Relaxed surfaces of SiNi2O4 (Fd-3m)

Miller indices refer to the conventional cell with roughly a = 8.0 Å. A slab's termination, or an adsorbate's site, needn't be the most stable one. Unless it was free, the lattice is the bulk crystal's, which may come from another functional.

A (210) slab (24 Ni, 48 O and 12 Si atoms), relaxed in r2SCAN+U with the first 34 atoms held:
84
Lattice="8.0572 0 0 4.0286 9.0083 0 0 0 24.7899" pbc="T T F"
O 8.108 5.382 10.525
O 1.963 0.832 10.616
Ni 4.029 0.901 10.593
O 6.094 0.969 10.57
Ni 6.043 5.405 10.593
O 3.978 5.428 10.662
Si 5.036 8.558 11.044
O 8.006 2.68 11.426
Ni 2.014 2.702 11.494
O 10.123 7.138 11.517
Ni 8.057 7.207 11.494
O 5.992 7.275 11.471
O 4.08 2.725 11.563
Si 3.021 5.855 11.945
O 4.08 8.985 12.327
Ni 6.043 0 12.395
O 5.992 4.436 12.418
Ni 8.057 4.504 12.395
O 2.065 4.573 12.372
O 3.978 0.023 12.463
Si 5.036 3.153 12.845
O 3.978 6.283 13.227
O 2.065 1.733 13.319
Ni 8.057 1.802 13.296
O 5.992 1.87 13.273
Ni 6.043 6.306 13.296
O 8.108 6.329 13.364
Si 3.021 0.45 13.746
O 4.08 3.58 14.128
Ni 2.014 3.603 14.197
O 10.021 8.039 14.219
Ni 4.029 8.107 14.197
O 6.094 8.176 14.174
O 8.006 3.626 14.265
O 5.95 2.634 6.83
O 7.802 7.538 6.954
Ni 9.008 6.204 7.082
Si 5.341 1.518 7.71
O 6.084 0.101 7.842
Ni 6.169 4.411 7.802
O 4.253 4.633 7.928
O 8.249 4.628 7.887
O 5.92 9.006 7.94
Ni 8.034 0.102 8.058
Si 6.95 7.77 8.304
O 4.049 1.755 8.651
O 6.106 6.413 8.726
Ni 1.941 1.777 8.805
O 10.022 6.201 8.772
Ni 4.07 6.268 8.817
O 8.009 1.834 8.908
Si 9.078 4.902 9.271
Ni 4.057 3.646 9.612
O 7.978 8.122 9.601
Ni 10.034 8.063 9.638
O 6.135 3.521 9.691
O 1.982 3.62 9.651
O 4.05 8.117 9.779
Si 7.064 2.25 10.165
Si 9.103 6.74 14.601
O 3.973 0.932 14.994
Ni 6.098 1.021 15.116
O 9.989 5.439 15.085
O 8.16 0.843 15.204
Ni 3.98 5.395 15.207
O 6.07 5.365 15.16
Si 7.051 4.082 15.593
O 8.147 7.115 15.916
Ni 4.15 2.746 15.966
O 6.125 2.825 15.979
Ni 6.061 7.161 15.972
O 3.97 7.272 16.128
Si 0.984 0.904 16.636
O 1.747 2.325 16.603
Ni 8.06 8.947 16.688
O 5.868 0.052 16.763
Ni 1.907 4.2 16.845
O 3.746 4.333 16.853
O 7.975 4.584 16.879
O 6.224 8.828 16.878
Si 11.093 8.09 17.274
Ni 8.763 6.207 17.54
O 8.057 0.289 17.818
O 10.298 6.978 18.173

A (111) slab (24 Ni, 48 O and 12 Si atoms), relaxed in r2SCAN+U with the first 34 atoms held:
84
Lattice="5.6973 0 0 0 9.8681 0 0 0 27.9355" pbc="T T F"
Ni 0 0 11.642
Ni 1.424 2.467 11.642
Ni 4.273 2.467 11.642
Ni 2.849 4.934 11.642
Ni 1.424 7.401 11.642
Ni 4.273 7.401 11.642
O 2.849 1.561 12.834
O 1.352 4.153 12.834
O 4.345 4.153 12.834
O 0 6.495 12.834
O 1.496 9.087 12.834
O 4.201 9.087 12.834
O 0 1.645 12.893
O 2.849 6.579 12.893
Si 2.849 0 13.386
Si 0 4.934 13.386
Ni 2.849 3.289 13.968
Ni 0 8.223 13.968
Si 0 1.645 14.549
Si 2.849 6.579 14.549
O 2.849 0 15.042
O 0 4.934 15.042
O 0 0.083 15.101
O 1.352 2.425 15.101
O 4.345 2.425 15.101
O 2.849 5.017 15.101
O 1.496 7.359 15.101
O 4.201 7.359 15.101
Ni 2.849 1.645 16.294
Ni 1.424 4.112 16.294
Ni 4.273 4.112 16.294
Ni 0 6.579 16.294
Ni 1.424 9.046 16.294
Ni 4.273 9.046 16.294
Ni 1.484 0.818 7.422
Ni 4.659 4.26 7.426
Ni 2.979 8.303 7.414
O 0.007 9.746 8.048
O 1.385 2.537 8.09
O 4.063 2.55 8.059
O 2.928 4.775 8.073
O 4.446 7.415 8.073
O 1.43 7.507 8.07
O 2.908 0.05 8.347
O 0.229 5.047 8.397
Si 2.718 3.277 8.71
Si 0.065 8.205 8.667
Ni 5.514 1.706 9.179
Ni 2.861 6.429 9.187
Si 0.037 4.959 9.977
Si 2.842 9.865 10
O 0.019 8.217 10.327
O 1.466 0.79 10.44
O 2.792 3.276 10.36
O 2.863 8.282 10.445
O 4.208 0.795 10.47
O 5.674 3.361 10.462
O 1.404 5.737 10.513
O 4.339 5.718 10.471
O 1.386 0.842 17.44
O 0.007 3.22 17.396
O 2.841 8.155 17.442
O 4.342 0.858 17.476
O 1.469 5.784 17.51
O 4.223 5.775 17.5
O 2.836 3.293 17.631
O 5.665 8.203 17.59
Si 2.851 6.597 17.92
Si 0.025 1.637 17.956
Ni 0.011 4.738 18.66
Ni 2.715 9.834 18.821
Si 5.684 8.353 19.25
Si 2.852 3.257 19.291
O 0.155 1.804 19.535
O 2.87 6.686 19.574
O 1.31 8.961 19.85
O 2.945 1.762 19.904
O 1.565 4.138 19.893
O 4.193 4.078 19.875
O 5.634 6.751 19.924
O 4.337 9.057 19.854
Ni 4.577 0.963 20.495
Ni 4.164 5.784 20.538
Ni 1.489 5.895 20.503

A (221) slab (32 Ni, 64 O and 16 Si atoms), relaxed in r2SCAN+U:
112
Lattice="5.6973 0 0 0 17.092 0 0 0 24.893" pbc="T T F"
O 0.084 0.989 7.111
O 5.635 9.697 7.21
Ni 0.846 14.282 7.562
Ni 0.073 2.728 7.677
O 1.34 7.106 7.675
O 4.346 7.091 7.679
O 4.847 15.588 7.664
O 1.648 15.97 7.717
Si 5.696 6.293 7.769
Ni 5.6 11.437 7.877
Si 0.212 16.761 8.02
O 0.02 4.721 8.114
O 2.612 13.223 8.311
Ni 1.317 9.021 8.401
Ni 4.283 9.015 8.408
O 2.865 4.788 8.587
O 5.55 13.194 8.673
Ni 3.209 15.137 8.703
O 1.547 2.36 9.036
O 4.288 2.382 9.023
Ni 2.841 6.657 8.981
O 4.056 10.986 9.047
O 1.43 10.954 9.079
Si 2.925 1.596 9.227
Si 2.733 11.953 9.331
O 0.081 0.053 9.682
O 2.95 0.094 9.706
Ni 4.289 4.34 9.747
Ni 1.461 4.336 9.757
O 5.661 8.485 9.845
O 2.808 8.589 9.791
Si 5.636 13.746 10.195
Ni 5.632 10.454 10.427
O 1.275 14.657 10.43
O 4.284 14.68 10.403
Ni 0.055 1.914 10.471
O 1.319 6.265 10.463
O 4.372 6.259 10.461
Si 5.69 7.166 10.834
O 2.775 12.339 10.957
O 0.031 3.827 11.144
O 5.622 12.386 11.133
Ni 1.426 16.547 11.077
Ni 4.331 16.568 11.104
O 2.88 3.681 11.194
Si 2.809 9.042 11.385
Ni 2.866 5.738 11.737
O 1.448 9.912 11.748
O 4.16 9.93 11.738
Ni 2.786 14.22 11.72
O 1.546 1.455 11.796
O 4.227 1.469 11.79
Si 2.881 2.366 12.177
O 0.005 7.596 12.42
O 2.85 7.683 12.36
Ni 1.354 11.869 12.447
Ni 4.202 11.873 12.449
O 0 16.056 12.535
O 2.852 16.143 12.474
Si 0.033 4.282 12.719
O 1.379 5.179 13.105
O 4.396 5.193 13.098
O 4.296 13.829 13.148
Ni 0.017 0.909 13.156
Ni 5.635 9.518 13.175
O 1.31 13.811 13.157
Si 5.657 14.698 13.51
O 0.032 2.966 13.701
O 2.88 2.821 13.752
Ni 1.484 7.172 13.79
Ni 4.277 7.193 13.817
O 2.772 11.354 13.763
O 5.623 11.399 13.935
Si 2.841 16.575 14.06
O 1.522 0.39 14.433
O 4.166 0.384 14.431
Ni 2.905 4.735 14.425
O 1.435 9.06 14.494
O 4.123 9.083 14.464
Ni 2.782 13.288 14.465
Si 2.788 9.993 14.699
O 2.811 15.255 15.049
Ni 4.309 2.312 15.14
O 5.655 15.151 15.104
Ni 1.441 2.307 15.15
O 0.104 6.555 15.188
O 2.933 6.595 15.214
Si 5.58 11.787 15.561
Si 0.08 5.053 15.668
O 1.205 12.754 15.846
O 4.277 12.784 15.815
O 1.442 4.266 15.875
O 4.4 4.287 15.857
Ni 5.69 17.086 15.914
Ni 0.373 8.603 16.199
O 2.703 10.542 16.224
O 0.016 1.859 16.31
Ni 1.431 14.731 16.487
Ni 4.165 14.72 16.495
O 5.463 10.516 16.581
O 2.87 1.927 16.781
Si 3.069 6.975 16.877
Ni 2.742 12.294 17.01
Si 2.849 0.356 17.128
Ni 2.927 3.917 17.218
O 4.501 7.771 17.178
O 2.002 8.141 17.24
O 4.19 16.634 17.222
O 1.497 16.653 17.219
Ni 3.697 9.457 17.33
O 2.783 14.037 17.675
O 2.947 5.655 17.785
